Relaxed structures: Im-3m Nb(100) on P63/mcm Nb5N6(10-10)

10 cells of Nb(100) on 2 of Nb5N6(10-10), with [013] along [0001]; the film is strained by −0.2% and −0.3% in the plane and +0.4% along its normal. The learned potential PET-MAD placed the film on the substrate, for up to three pairs of terminations. DFT then relaxed up to 6 Å on each side of the interface, with the rest of the substrate held and the rest of the film rigid, and the same atoms of each slab alone.

The interface (N72Nb130), relaxed in r2SCAN+rVV10:
202
Lattice="0 10.3869 0 -10.3995 0 0 0 0 38.4" pbc="T T F"
N -6.847 1.208 7.594
N -1.647 1.208 7.594
N -6.845 3.986 7.59
N -1.645 3.986 7.59
N -8.75 6.404 7.598
N -3.55 6.404 7.598
N -8.754 9.18 7.593
N -3.554 9.18 7.593
Nb -8.361 2.602 7.687
Nb -3.161 2.602 7.687
Nb -7.24 7.792 7.689
Nb -2.04 7.792 7.689
Nb -5.199 0.002 7.817
Nb 0 0.002 7.817
Nb -10.395 5.19 7.81
Nb -5.196 5.19 7.81
N -9.504 1.274 9.05
N -4.304 1.274 9.05
N -6.092 6.465 9.047
N -0.892 6.465 9.047
Nb -7.795 0.001 9.089
Nb -2.595 0.001 9.089
Nb -6.025 2.6 9.126
Nb -0.825 2.6 9.126
N -9.51 3.923 9.058
N -4.31 3.923 9.058
Nb -7.795 5.187 9.086
Nb -2.595 5.187 9.086
Nb -9.576 7.791 9.127
Nb -4.377 7.791 9.127
N -6.09 9.114 9.056
N -0.89 9.114 9.056
N -6.965 1.273 10.626
N -1.765 1.273 10.626
Nb -8.692 2.598 10.636
Nb -3.492 2.598 10.636
N -6.961 3.922 10.625
N -1.761 3.922 10.625
N -8.631 6.467 10.626
N -3.431 6.467 10.626
Nb -6.906 7.79 10.64
Nb -1.707 7.79 10.64
N -8.637 9.115 10.626
N -3.437 9.115 10.626
N -9.508 1.272 12.143
N -4.308 1.272 12.143
Nb -6.037 2.596 12.075
Nb -0.837 2.596 12.075
N -9.512 3.922 12.141
N -4.312 3.922 12.141
Nb -7.802 5.191 12.11
Nb -2.603 5.191 12.11
N -6.091 6.464 12.147
N -0.891 6.464 12.147
Nb -9.562 7.79 12.076
Nb -4.362 7.79 12.076
N -6.088 9.117 12.143
N -0.889 9.117 12.143
Nb -7.8 10.384 12.109
Nb -2.601 10.384 12.109
Nb -5.2 0 13.607
Nb 0 0 13.607
N -6.915 1.266 13.576
N -1.715 1.266 13.576
Nb -8.643 2.597 13.647
Nb -3.443 2.597 13.647
N -6.915 3.927 13.576
N -1.715 3.927 13.576
Nb -5.2 5.193 13.607
Nb 0 5.193 13.607
N -8.684 6.46 13.576
N -3.485 6.46 13.576
Nb -6.956 7.79 13.647
Nb -1.756 7.79 13.647
N -8.684 9.12 13.576
N -3.485 9.12 13.576
N -9.563 1.276 15.095
N -4.341 1.295 15.12
Nb -6.107 2.597 15.113
Nb -0.914 2.604 15.101
N -9.568 3.932 15.104
N -4.352 3.926 15.118
N -6.048 6.463 15.118
N -0.83 6.465 15.103
Nb -9.481 7.79 15.113
Nb -4.296 7.788 15.121
N -6.061 9.083 15.123
N -0.839 9.112 15.098
Nb -5.215 0.011 16.488
Nb -0.024 0.01 16.542
N -1.735 1.285 16.647
Nb -8.644 2.577 16.557
Nb -3.457 2.622 16.585
N -6.908 3.909 16.649
N -1.73 3.936 16.627
Nb -5.193 5.197 16.573
Nb -0.02 5.202 16.613
N -8.659 6.453 16.645
Nb -6.929 7.767 16.607
Nb -1.752 7.812 16.56
N -8.678 9.099 16.649
N -6.917 1.246 16.668
N -3.489 6.478 16.669
N -3.512 9.116 16.667
N -9.515 3.922 18.04
Nb -2.601 0.001 18.116
N -9.575 1.21 18.124
N -4.346 1.258 18.126
Nb -6.045 2.592 18.139
Nb -0.833 2.64 18.113
Nb -7.824 5.18 18.143
Nb -2.558 5.206 18.147
N -0.872 6.502 18.052
Nb -9.541 7.739 18.128
N -0.773 9.202 18.122
N -4.373 3.993 18.192
N -6.019 6.388 18.221
Nb -4.356 7.773 18.191
N -6.044 9.122 18.156
Nb -7.834 10.306 18.167
Nb -8.693 2.573 19.518
Nb -1.725 7.893 19.485
N -1.705 1.308 19.628
Nb -3.429 2.631 19.564
N -6.952 3.922 19.624
N -1.693 4.023 19.584
N -8.662 6.391 19.575
N -7.077 1.139 19.659
N -3.426 6.412 19.733
Nb -6.914 7.736 19.667
N -8.649 9.052 19.697
N -3.507 9.061 19.705
Nb -5.223 0.014 19.785
Nb -10.37 0.01 19.915
Nb -5.17 5.157 20.143
Nb -1.768 5.668 20.993
Nb -6.456 2.45 21.106
Nb -0.915 2.78 21.055
Nb -8.069 5.059 21.118
Nb -9.445 7.649 21.057
Nb -2.622 10.376 21.077
Nb -3.972 7.638 21.404
Nb -8.019 10.333 21.414
Nb -4.038 2.053 22.187
Nb -5.454 10.009 22.356
Nb -6.998 7.094 22.628
Nb -1.008 8.709 22.615
Nb -8.967 2.681 22.688
Nb -2.899 4.487 22.872
Nb -10.181 5.606 22.912
Nb -5.836 4.297 22.953
Nb -1.576 1.333 23.265
Nb -6.902 1.617 24.168
Nb -3.054 9.692 24.221
Nb -1.877 6.779 24.315
Nb -9.166 7.948 24.324
Nb -9.794 0.527 24.384
Nb -0.696 3.655 24.515
Nb -8.037 4.862 24.466
Nb -4.88 6.051 24.463
Nb -6.169 9.021 24.462
Nb -3.933 2.688 24.663
Nb -4.932 0.616 26.05
Nb -1.812 1.654 26.05
Nb -9.092 2.693 26.05
Nb -5.972 3.732 26.05
Nb -2.852 4.77 26.05
Nb -10.132 5.809 26.05
Nb -7.012 6.848 26.05
Nb -3.892 7.886 26.05
Nb -0.772 8.925 26.05
Nb -8.052 9.964 26.05
Nb -10.13 0.617 27.718
Nb -7.011 1.655 27.718
Nb -3.891 2.694 27.718
Nb -0.771 3.733 27.718
Nb -8.051 4.771 27.718
Nb -4.931 5.81 27.718
Nb -1.811 6.849 27.718
Nb -9.091 7.887 27.718
Nb -5.971 8.926 27.718
Nb -2.851 9.965 27.718
Nb -4.932 0.614 29.381
Nb -1.812 1.653 29.381
Nb -9.092 2.691 29.381
Nb -5.972 3.73 29.381
Nb -2.852 4.769 29.381
Nb -10.132 5.807 29.381
Nb -7.012 6.846 29.381
Nb -3.892 7.885 29.381
Nb -0.773 8.924 29.381
Nb -8.052 9.962 29.381
Nb -10.134 0.611 30.854
Nb -7.014 1.649 30.854
Nb -3.894 2.688 30.854
Nb -0.774 3.727 30.854
Nb -8.054 4.765 30.854
Nb -4.934 5.804 30.854
Nb -1.814 6.843 30.854
Nb -9.094 7.881 30.854
Nb -5.974 8.92 30.854
Nb -2.854 9.959 30.854

The strained slab of Im-3m Nb(100) alone (Nb70), relaxed in r2SCAN+rVV10:
70
Lattice="0 10.3869 0 -10.3995 0 0 0 0 23.04" pbc="T T F"
Nb -10.178 0.564 6.74
Nb -7.058 1.602 6.74
Nb -3.939 2.641 6.74
Nb -0.819 3.679 6.74
Nb -8.098 4.718 6.74
Nb -4.979 5.757 6.74
Nb -1.859 6.796 6.74
Nb -9.138 7.834 6.74
Nb -6.019 8.873 6.74
Nb -2.899 9.912 6.74
Nb -4.979 0.566 8.196
Nb -1.859 1.604 8.196
Nb -9.139 2.643 8.196
Nb -6.019 3.682 8.196
Nb -2.899 4.721 8.196
Nb -10.178 5.759 8.196
Nb -7.059 6.798 8.196
Nb -3.939 7.837 8.196
Nb -0.819 8.875 8.196
Nb -8.099 9.914 8.196
Nb -10.178 0.567 9.854
Nb -7.058 1.606 9.854
Nb -3.938 2.644 9.854
Nb -0.818 3.683 9.854
Nb -8.098 4.722 9.854
Nb -4.978 5.761 9.854
Nb -1.858 6.799 9.854
Nb -9.138 7.838 9.854
Nb -6.018 8.877 9.854
Nb -2.898 9.915 9.854
Nb -4.977 0.568 11.517
Nb -1.857 1.607 11.517
Nb -9.137 2.646 11.517
Nb -6.017 3.684 11.517
Nb -2.897 4.723 11.517
Nb -10.177 5.762 11.517
Nb -7.057 6.8 11.517
Nb -3.937 7.839 11.517
Nb -0.817 8.878 11.517
Nb -8.097 9.916 11.517
Nb -10.175 0.569 13.185
Nb -7.056 1.608 13.185
Nb -3.936 2.646 13.185
Nb -0.816 3.685 13.185
Nb -8.096 4.724 13.185
Nb -4.976 5.763 13.185
Nb -1.856 6.801 13.185
Nb -9.136 7.84 13.185
Nb -6.016 8.879 13.185
Nb -2.896 9.917 13.185
Nb -4.977 0.567 14.848
Nb -1.857 1.605 14.848
Nb -9.137 2.644 14.848
Nb -6.017 3.683 14.848
Nb -2.897 4.721 14.848
Nb -10.177 5.76 14.848
Nb -7.057 6.799 14.848
Nb -3.937 7.837 14.848
Nb -0.818 8.876 14.848
Nb -8.097 9.915 14.848
Nb -10.179 0.563 16.321
Nb -7.059 1.602 16.321
Nb -3.939 2.64 16.321
Nb -0.819 3.679 16.321
Nb -8.099 4.718 16.321
Nb -4.979 5.756 16.321
Nb -1.859 6.795 16.321
Nb -9.139 7.834 16.321
Nb -6.019 8.873 16.321
Nb -2.899 9.911 16.321

The interface (N72Nb130), relaxed in r2SCAN+rVV10:
202
Lattice="0 10.3869 0 -10.3995 0 0 0 0 38.4" pbc="T T F"
N -9.639 1.29 7.415
N -4.44 1.29 7.415
Nb -5.894 2.599 7.435
Nb -0.695 2.599 7.435
N -9.639 3.904 7.416
N -4.439 3.904 7.416
N -5.956 6.483 7.42
N -0.756 6.483 7.42
Nb -9.706 7.793 7.439
Nb -4.506 7.793 7.439
N -5.959 9.1 7.42
N -0.759 9.1 7.42
Nb -5.202 0.007 8.665
Nb -0.002 0.007 8.665
Nb -10.398 5.193 8.664
Nb -5.198 5.193 8.664
N -6.896 1.284 8.81
N -1.696 1.284 8.81
Nb -8.634 2.598 8.783
Nb -3.434 2.598 8.783
N -6.896 3.911 8.81
N -1.696 3.911 8.81
N -8.704 6.478 8.815
N -3.504 6.478 8.815
Nb -6.965 7.793 8.783
Nb -1.765 7.793 8.783
N -8.704 9.105 8.814
N -3.504 9.105 8.814
N -9.472 1.284 10.274
N -4.272 1.284 10.274
N -9.475 3.911 10.273
N -4.276 3.911 10.273
N -6.126 6.478 10.273
N -0.926 6.478 10.273
N -6.125 9.103 10.275
N -0.925 9.103 10.275
Nb -7.8 0 10.36
Nb -2.6 0 10.36
Nb -6.015 2.596 10.356
Nb -0.816 2.596 10.356
Nb -7.796 5.19 10.357
Nb -2.596 5.19 10.357
Nb -9.583 7.791 10.356
Nb -4.383 7.791 10.356
N -6.952 1.268 11.81
N -1.752 1.268 11.81
Nb -8.687 2.598 11.828
Nb -3.487 2.598 11.828
N -6.948 3.927 11.811
N -1.748 3.927 11.811
N -8.646 6.463 11.809
N -3.446 6.463 11.809
Nb -6.912 7.791 11.829
Nb -1.712 7.791 11.829
N -8.652 9.121 11.81
N -3.453 9.121 11.81
Nb -7.8 0 13.315
Nb -2.6 0 13.315
N -9.515 1.266 13.347
N -4.315 1.266 13.347
Nb -6.043 2.597 13.275
Nb -0.843 2.597 13.275
N -9.515 3.927 13.347
N -4.315 3.927 13.347
Nb -7.8 5.193 13.315
Nb -2.6 5.193 13.315
N -6.084 6.46 13.347
N -0.885 6.46 13.347
Nb -9.556 7.79 13.275
Nb -4.356 7.79 13.275
N -6.084 9.12 13.347
N -0.885 9.12 13.347
Nb -0.004 0.002 14.829
N -6.913 1.254 14.781
N -1.713 1.26 14.783
Nb -8.64 2.599 14.848
N -6.91 3.93 14.777
N -1.715 3.934 14.783
Nb -5.197 5.187 14.839
Nb -0.004 5.193 14.829
N -8.685 6.455 14.78
N -3.488 6.457 14.787
N -8.687 9.128 14.781
N -3.488 9.126 14.789
Nb -5.19 0.011 14.879
Nb -3.446 2.592 14.864
Nb -6.953 7.79 14.853
Nb -1.759 7.792 14.858
N -9.564 1.269 16.316
Nb -6.111 2.581 16.291
Nb -0.911 2.601 16.297
N -9.573 3.941 16.325
N -4.375 3.914 16.326
N -6.037 6.479 16.308
N -0.824 6.466 16.325
Nb -9.485 7.793 16.305
Nb -4.28 7.791 16.315
N -6.029 9.097 16.321
N -0.829 9.124 16.326
N -4.378 1.243 16.356
Nb -0.022 0.043 17.82
N -6.922 1.274 17.839
N -1.735 1.253 17.835
Nb -8.601 2.608 17.774
Nb -3.449 2.575 17.817
N -6.933 3.92 17.815
N -1.725 3.911 17.83
Nb -5.261 5.18 17.814
N -8.654 6.473 17.842
Nb -6.949 7.782 17.808
Nb -1.762 7.823 17.798
N -8.672 9.091 17.825
Nb -10.388 5.218 17.852
N -3.505 6.477 17.863
N -3.473 9.121 17.924
Nb -5.214 10.307 17.903
Nb -0.723 2.592 19.206
N -4.394 1.231 19.314
N -9.432 1.269 19.331
Nb -6.062 2.596 19.279
N -4.358 3.966 19.265
Nb -2.626 5.161 19.251
N -0.897 6.492 19.332
Nb -9.555 7.786 19.3
Nb -7.732 10.298 19.256
N -9.52 4.006 19.365
Nb -7.758 5.239 19.362
N -5.975 6.396 19.397
Nb -4.329 7.787 19.37
N -0.85 9.165 19.351
Nb -2.598 0.108 19.479
N -6.024 9.123 19.593
Nb -1.856 7.863 20.715
Nb -10.271 0.005 20.836
Nb -8.641 2.696 20.824
Nb -10.027 5.466 20.937
Nb -6.84 7.615 20.892
Nb -5.309 4.769 21.036
Nb -4.243 1.54 21.359
Nb -1.388 2.363 21.684
Nb -7.047 0.117 21.945
Nb -2.359 5.255 21.907
Nb -4.476 9.301 22.056
Nb -8.909 8.486 22.582
Nb -7.598 5.446 22.723
Nb -2.155 0.088 22.907
Nb -6.424 2.555 22.852
Nb -4.437 6.656 22.868
Nb -9.4 1.208 23.148
Nb -3.446 3.333 23.238
Nb -0.062 4.21 23.227
Nb -1.093 7.462 23.183
Nb -6.488 7.659 24.277
Nb -4.391 1.151 24.512
Nb -7.325 0.163 24.646
Nb -5.473 4.517 24.588
Nb -9.47 6.41 24.63
Nb -3.283 8.533 24.63
Nb -1.226 2.218 24.74
Nb -8.425 3.319 24.672
Nb -0.12 9.555 24.707
Nb -2.285 5.425 24.765
Nb -2.24 0.221 26.258
Nb -9.519 1.26 26.258
Nb -6.399 2.298 26.258
Nb -3.28 3.337 26.258
Nb -0.16 4.376 26.258
Nb -7.439 5.414 26.258
Nb -4.319 6.453 26.258
Nb -1.2 7.492 26.258
Nb -8.479 8.53 26.258
Nb -5.359 9.569 26.258
Nb -7.438 0.222 27.926
Nb -4.318 1.26 27.926
Nb -1.199 2.299 27.926
Nb -8.478 3.338 27.926
Nb -5.358 4.377 27.926
Nb -2.239 5.415 27.926
Nb -9.518 6.454 27.926
Nb -6.398 7.493 27.926
Nb -3.279 8.531 27.926
Nb -0.159 9.57 27.926
Nb -2.24 0.219 29.589
Nb -9.52 1.258 29.589
Nb -6.4 2.297 29.589
Nb -3.28 3.335 29.589
Nb -0.16 4.374 29.589
Nb -7.44 5.413 29.589
Nb -4.32 6.451 29.589
Nb -1.2 7.49 29.589
Nb -8.48 8.529 29.589
Nb -5.36 9.567 29.589
Nb -7.441 0.216 31.062
Nb -4.322 1.254 31.062
Nb -1.202 2.293 31.062
Nb -8.481 3.332 31.062
Nb -5.362 4.37 31.062
Nb -2.242 5.409 31.062
Nb -9.521 6.448 31.062
Nb -6.402 7.487 31.062
Nb -3.282 8.525 31.062
Nb -0.162 9.564 31.062

The interface (N72Nb130), relaxed in r2SCAN+rVV10:
202
Lattice="0 10.3869 0 -10.3995 0 0 0 0 38.4" pbc="T T F"
N -5.897 6.431 7.111
N -0.698 6.431 7.111
N -5.897 9.153 7.108
N -0.697 9.153 7.108
Nb -9.706 7.79 7.158
Nb -4.507 7.79 7.158
N -8.701 6.457 8.535
N -3.501 6.457 8.535
Nb -6.958 7.79 8.484
Nb -1.758 7.79 8.484
N -8.701 9.125 8.531
N -3.502 9.125 8.531
N -6.915 1.235 8.564
N -1.715 1.235 8.564
Nb -8.427 2.609 8.598
Nb -3.228 2.609 8.598
N -6.912 3.962 8.56
N -1.712 3.962 8.56
Nb -5.366 5.254 8.592
Nb -0.166 5.254 8.592
Nb -5.374 10.322 8.598
Nb -0.174 10.322 8.598
N -9.489 1.32 9.947
N -4.29 1.32 9.947
Nb -7.866 0.032 10.042
Nb -2.666 0.032 10.042
Nb -6.004 2.6 10.045
Nb -0.804 2.6 10.045
N -9.494 3.88 9.961
N -4.294 3.88 9.961
Nb -7.862 5.161 10.042
Nb -2.662 5.161 10.042
N -6.099 6.459 9.987
N -0.899 6.459 9.987
N -6.1 9.117 9.991
N -0.9 9.117 9.991
Nb -9.528 7.792 10.078
Nb -4.329 7.792 10.078
N -6.969 1.261 11.533
N -1.769 1.261 11.533
N -6.964 3.934 11.533
N -1.764 3.934 11.533
Nb -8.693 2.599 11.556
Nb -3.493 2.599 11.556
N -8.634 6.477 11.55
N -3.435 6.477 11.55
Nb -6.897 7.791 11.557
Nb -1.698 7.791 11.557
N -8.641 9.108 11.552
N -3.441 9.108 11.552
Nb -7.8 0 13.037
Nb -2.6 0 13.037
Nb -6.043 2.597 12.997
Nb -0.843 2.597 12.997
Nb -7.8 5.193 13.037
Nb -2.6 5.193 13.037
Nb -9.556 7.79 12.997
Nb -4.356 7.79 12.997
N -9.515 1.266 13.069
N -4.315 1.266 13.069
N -9.515 3.927 13.069
N -4.315 3.927 13.069
N -6.084 6.46 13.069
N -0.885 6.46 13.069
N -6.084 9.12 13.069
N -0.885 9.12 13.069
Nb -5.2 0 14.538
Nb 0 0 14.538
N -6.915 1.266 14.507
N -1.715 1.266 14.507
N -6.915 3.927 14.507
N -1.715 3.927 14.507
Nb -5.2 5.193 14.538
Nb 0 5.193 14.538
N -8.684 6.46 14.507
N -3.485 6.46 14.507
N -8.684 9.12 14.507
N -3.485 9.12 14.507
Nb -8.643 2.597 14.578
Nb -3.443 2.597 14.578
Nb -6.956 7.79 14.578
Nb -1.756 7.79 14.578
N -9.567 1.283 16.004
N -4.369 1.263 16.04
Nb -6.098 2.601 16.032
Nb -0.908 2.604 16.013
N -9.578 3.945 16.023
N -0.813 6.462 16.048
Nb -9.484 7.787 16.038
Nb -4.281 7.787 16.03
N -0.843 9.095 16.038
N -4.375 3.941 16.052
N -6.03 6.458 16.058
N -6.027 9.109 16.05
Nb -0.108 0.055 17.478
Nb -8.633 2.622 17.454
Nb -3.446 2.589 17.493
N -1.703 3.903 17.531
Nb -6.978 7.756 17.525
N -8.697 9.122 17.538
Nb -5.154 10.348 17.528
N -1.756 1.247 17.593
N -6.888 1.291 17.553
N -6.917 3.955 17.637
Nb -10.353 5.248 17.611
Nb -5.268 5.155 17.58
N -8.638 6.461 17.606
N -3.475 6.492 17.558
Nb -1.764 7.831 17.583
N -3.455 9.136 17.56
N -9.552 1.256 18.911
Nb -2.464 5.273 18.921
Nb -7.85 10.378 18.881
N -4.323 1.252 19.03
Nb -0.836 2.609 19.012
N -9.5 3.906 18.964
Nb -9.64 7.752 19.03
Nb -4.422 7.811 18.977
N -6.112 9.098 19.036
Nb -6.036 2.584 19.073
N -4.348 3.976 19.073
N -0.782 9.25 19.089
N -6.067 6.397 19.159
N -0.864 6.482 19.192
Nb -2.626 10.256 19.289
Nb -7.903 5.318 19.35
Nb -8.667 2.485 20.407
N -1.767 3.945 20.381
N -6.954 1.211 20.496
Nb -3.468 2.601 20.455
N -6.893 3.825 20.638
Nb -6.795 7.801 20.638
Nb -5.206 10.341 20.581
N -1.757 1.23 20.723
Nb -5.169 5.152 20.803
Nb -0.492 9.896 21.133
Nb -3.413 8.27 21.433
Nb -10.047 6.723 21.507
Nb -2.407 5.444 21.737
Nb -7.939 10.214 21.728
Nb -0.954 2.771 21.873
Nb -6.152 2.331 22.206
Nb -8.211 4.493 22.16
Nb -2.888 0.61 22.724
Nb -9.384 1.755 23.249
Nb -1.509 8.008 23.247
Nb -5.669 9.625 23.187
Nb -3.566 3.654 23.302
Nb -7.572 6.608 23.281
Nb -4.667 6.722 23.261
Nb -0.288 4.938 23.499
Nb -9.084 8.931 23.522
Nb -7.615 0.738 24.833
Nb -4.589 1.7 24.777
Nb -5.641 4.803 24.807
Nb -3.556 9.001 24.825
Nb -1.432 2.751 24.924
Nb -8.534 3.845 24.914
Nb -0.51 10.177 24.928
Nb -2.514 5.869 24.995
Nb -9.829 7.008 25.029
Nb -6.623 8.054 25.117
Nb -2.474 0.748 26.548
Nb -9.754 1.787 26.548
Nb -6.634 2.826 26.548
Nb -3.514 3.864 26.548
Nb -0.394 4.903 26.548
Nb -7.674 5.942 26.548
Nb -4.554 6.98 26.548
Nb -1.434 8.019 26.548
Nb -8.714 9.058 26.548
Nb -5.594 10.097 26.548
Nb -7.673 0.749 28.216
Nb -4.553 1.788 28.216
Nb -1.433 2.826 28.216
Nb -8.713 3.865 28.216
Nb -5.593 4.904 28.216
Nb -2.473 5.943 28.216
Nb -9.753 6.981 28.216
Nb -6.633 8.02 28.216
Nb -3.513 9.059 28.216
Nb -0.393 10.097 28.216
Nb -2.474 0.747 29.879
Nb -9.754 1.785 29.879
Nb -6.634 2.824 29.879
Nb -3.514 3.863 29.879
Nb -0.395 4.901 29.879
Nb -7.674 5.94 29.879
Nb -4.554 6.979 29.879
Nb -1.435 8.017 29.879
Nb -8.714 9.056 29.879
Nb -5.594 10.095 29.879
Nb -7.676 0.743 31.352
Nb -4.556 1.782 31.352
Nb -1.436 2.82 31.352
Nb -8.716 3.859 31.352
Nb -5.596 4.898 31.352
Nb -2.476 5.936 31.352
Nb -9.756 6.975 31.352
Nb -6.636 8.014 31.352
Nb -3.516 9.053 31.352
Nb -0.396 10.091 31.352
